Relaxed surfaces of Ga2MnF6 (Pnma)

Miller indices refer to the conventional cell with roughly a = 7.1 Å, b = 7.4 Å, c = 10.3 Å. A slab's termination, or an adsorbate's site, needn't be the most stable one. Unless it was free, the lattice is the bulk crystal's, which may come from another functional.

A (010) slab (48 F, 16 Ga and 8 Mn atoms), relaxed in r2SCAN:
72
Lattice="7.0789 0 0 0 9.9722 0 0 0 29.9637" pbc="T T F"
F 0.655 0.866 6.492
F 5.191 0.398 7.355
Ga 6.965 9.79 7.65
F 6.301 8.07 7.676
F 1.534 8.997 8.188
Ga 3.699 0.679 8.668
F 4 8.286 9.241
F 6.76 0.477 9.412
Ga 1.011 4.187 9.359
F 0.579 6.334 9.407
Mn 5.716 7.193 9.441
F 2.944 4.994 9.487
Mn 2.061 7.76 9.734
F 5.19 5.721 10.73
F 6.526 8.33 10.946
F 1.774 9.469 10.943
Ga 0.008 0.106 11.294
Ga 3.513 5.077 11.302
F 4.18 3.354 11.447
F 2.8 6.811 11.376
F 0.605 1.835 11.549
F 1.785 4.377 11.718
F 5.36 0.664 11.751
F 2.98 1.424 13.114
Mn 4.964 2.292 13.069
F 4.053 5.369 13.139
Ga 3.233 9.293 13.058
F 0.393 9.631 13.136
Mn 1.42 2.837 13.177
F 6.506 3.731 13.189
Ga 6.678 5.824 13.263
F 5.324 0.694 14.519
F 1.849 4.423 14.5
F 4.206 3.297 14.75
F 0.624 1.763 14.767
Ga 7.045 0.04 14.974
Ga 3.571 5.024 14.992
F 2.915 6.748 15.196
F 6.409 8.286 15.217
F 5.292 5.678 15.447
F 1.69 9.41 15.463
Ga 3.925 0.834 16.7
F 6.566 0.386 16.826
F 3.142 4.646 16.83
F 0.556 6.409 16.847
Mn 2.117 7.821 16.785
F 4.108 8.716 16.775
Ga 0.307 4.306 16.907
Mn 5.651 7.278 16.896
F 5.254 5.654 18.214
F 1.755 9.363 18.243
F 2.931 6.822 18.415
F 6.438 8.341 18.515
F 0.745 1.824 18.589
Ga 0.029 0.091 18.662
Ga 3.529 5.095 18.673
F 4.093 3.347 19.019
F 1.764 4.483 19.025
F 5.432 0.736 19.237
Mn 1.478 2.774 20.232
F 0.597 0.005 20.476
Mn 4.902 2.209 20.523
F 2.963 1.349 20.558
F 3.856 5.468 20.554
Ga 2.531 9.171 20.606
F 6.618 3.302 20.722
Ga 6.925 5.664 21.304
F 2.005 4.011 21.777
F 4.318 3.086 22.288
Ga 3.653 4.806 22.315
F 5.427 5.387 22.61
F 2.884 5.851 23.476

A (011) slab (48 F, 16 Ga and 8 Mn atoms), relaxed in r2SCAN with the first 26 atoms held:
72
Lattice="7.0789 0 0 0 12.4073 0 0 0 26.1466" pbc="T T F"
Mn 2.074 3.72 11.172
Mn 1.465 9.924 11.172
Ga 3.539 0.385 11.345
F 5.267 1.152 11.348
F 1.727 5.821 11.341
Ga 0 6.588 11.345
F 5.351 7.356 11.348
F 1.812 12.025 11.341
Mn 5.614 3.253 11.517
Mn 5.005 9.457 11.517
F 0.552 2.535 12.049
F 2.987 8.738 12.049
F 6.447 5.046 12.16
F 4.171 11.25 12.16
F 3.113 1.151 13.073
F 2.907 3.812 13.074
F 0.427 7.355 13.073
F 0.632 10.015 13.074
Ga 0.374 0.852 13.295
Ga 3.165 7.056 13.295
F 5.267 2.801 13.576
F 5.351 9.005 13.576
Ga 3.539 2.581 14.311
Ga 0 8.785 14.311
F 1.812 2.361 15.046
F 1.727 8.564 15.046
F 3.147 10.444 6.82
F 0.289 2.951 7.161
F 0.658 5.677 7.236
Ga 1.779 1.733 7.798
F 5.218 4.665 7.865
Ga 1.458 7.461 7.85
F 5.53 10.901 8.007
Ga 7.002 4.358 8.346
Ga 3.725 10.557 8.463
Ga 3.915 5.745 9.016
F 1.694 4.036 9.079
Ga 6.786 12.038 9.098
F 1.972 10.371 9.191
F 6.461 3.143 9.65
F 6.726 5.838 9.605
F 4.244 9.196 9.563
F 3.921 12.081 9.566
F 2.877 1.914 10.507
F 4.09 4.406 10.538
F 0.666 8.107 10.48
F 6.534 10.621 10.584
F 6.624 10.324 15.472
F 4.18 1.324 15.554
F 3.972 3.907 15.608
Ga 6.664 4.455 15.593
F 6.473 7.659 15.637
Ga 3.259 10.256 15.686
F 2.397 5.986 16.067
F 1.092 12.229 16.622
F 3.73 8.519 16.835
F 6.633 2.462 16.865
F 5.11 5.74 16.87
Mn 1.508 1.835 17.049
Ga 3.422 4.877 17.23
Mn 1.871 7.61 17.25
Ga 7.019 10.897 17.187
Mn 4.849 1.663 17.496
F 1.884 3.845 17.48
Mn 5.499 7.669 17.507
F 1.413 9.799 17.493
F 5.911 12.247 17.797
F 5.925 9.666 18.004
F 3.032 1.153 18.121
F 4.396 3.601 18.178
F 0.21 7.175 18.222
F 3.152 6.295 18.438

A (101) slab (48 F, 16 Ga and 8 Mn atoms), relaxed in r2SCAN with the first 22 atoms held:
72
Lattice="7.3822 0 0 0 12.2293 0 0 0 26.4393" pbc="T T F"
F 0.46 0.516 11.386
F 3.231 0.516 11.386
F 3.953 3.058 11.847
F 7.12 3.058 11.847
F 5.537 5.335 12.012
F 0.46 7.633 12.098
F 3.231 7.633 12.098
Ga 5.537 11.774 12.46
F 1.846 10.811 12.912
Mn 5.537 3.439 13.14
Ga 1.846 5.227 13.071
Mn 1.846 8.727 13.3
Ga 5.537 6.939 13.369
F 5.537 1.355 13.527
Ga 1.846 0.391 13.979
F 4.151 4.533 14.342
F 6.923 4.533 14.342
F 1.846 6.831 14.428
F 0.262 9.108 14.592
F 3.429 9.108 14.592
F 4.151 11.65 15.053
F 6.923 11.65 15.053
F 1.846 2.427 7.065
Ga 1.846 8.989 7.52
Mn 1.846 0.628 7.832
Ga 1.846 4.204 8.066
F 3.792 8.729 8.548
F 7.282 8.729 8.548
F 1.846 11.045 8.625
F 0.116 0.976 8.807
F 3.575 0.976 8.807
F 4.15 3.535 9.308
F 6.923 3.535 9.308
F 4.033 6.341 9.791
F 7.04 6.341 9.791
F 1.846 7.84 9.855
Mn 5.537 4.991 9.979
F 1.846 2.509 10.092
Ga 3.725 2.011 10.346
Ga 7.348 2.011 10.346
Ga 3.7 8.12 10.289
Ga 7.373 8.12 10.289
F 5.537 1.422 10.517
F 5.537 8.266 10.839
Mn 1.846 11.211 10.787
F 0.304 9.876 10.88
F 3.387 9.876 10.88
F 3.995 2.29 15.559
F 7.078 2.29 15.559
F 1.846 3.9 15.6
Mn 5.537 0.955 15.653
F 1.846 10.744 15.922
Ga 0.034 10.155 16.093
Ga 3.657 10.155 16.093
Ga 0.009 4.046 16.15
Ga 3.682 4.046 16.15
F 5.537 9.657 16.347
Mn 1.846 7.174 16.46
F 5.537 4.326 16.585
F 0.342 5.825 16.649
F 3.349 5.825 16.649
F 0.459 8.631 17.131
F 3.232 8.631 17.131
F 3.807 11.19 17.633
F 7.266 11.19 17.633
F 5.537 1.12 17.814
F 0.101 3.437 17.891
F 3.59 3.437 17.891
Ga 5.537 7.961 18.374
Mn 5.537 11.538 18.608
Ga 5.537 3.177 18.92
F 5.537 9.739 19.374
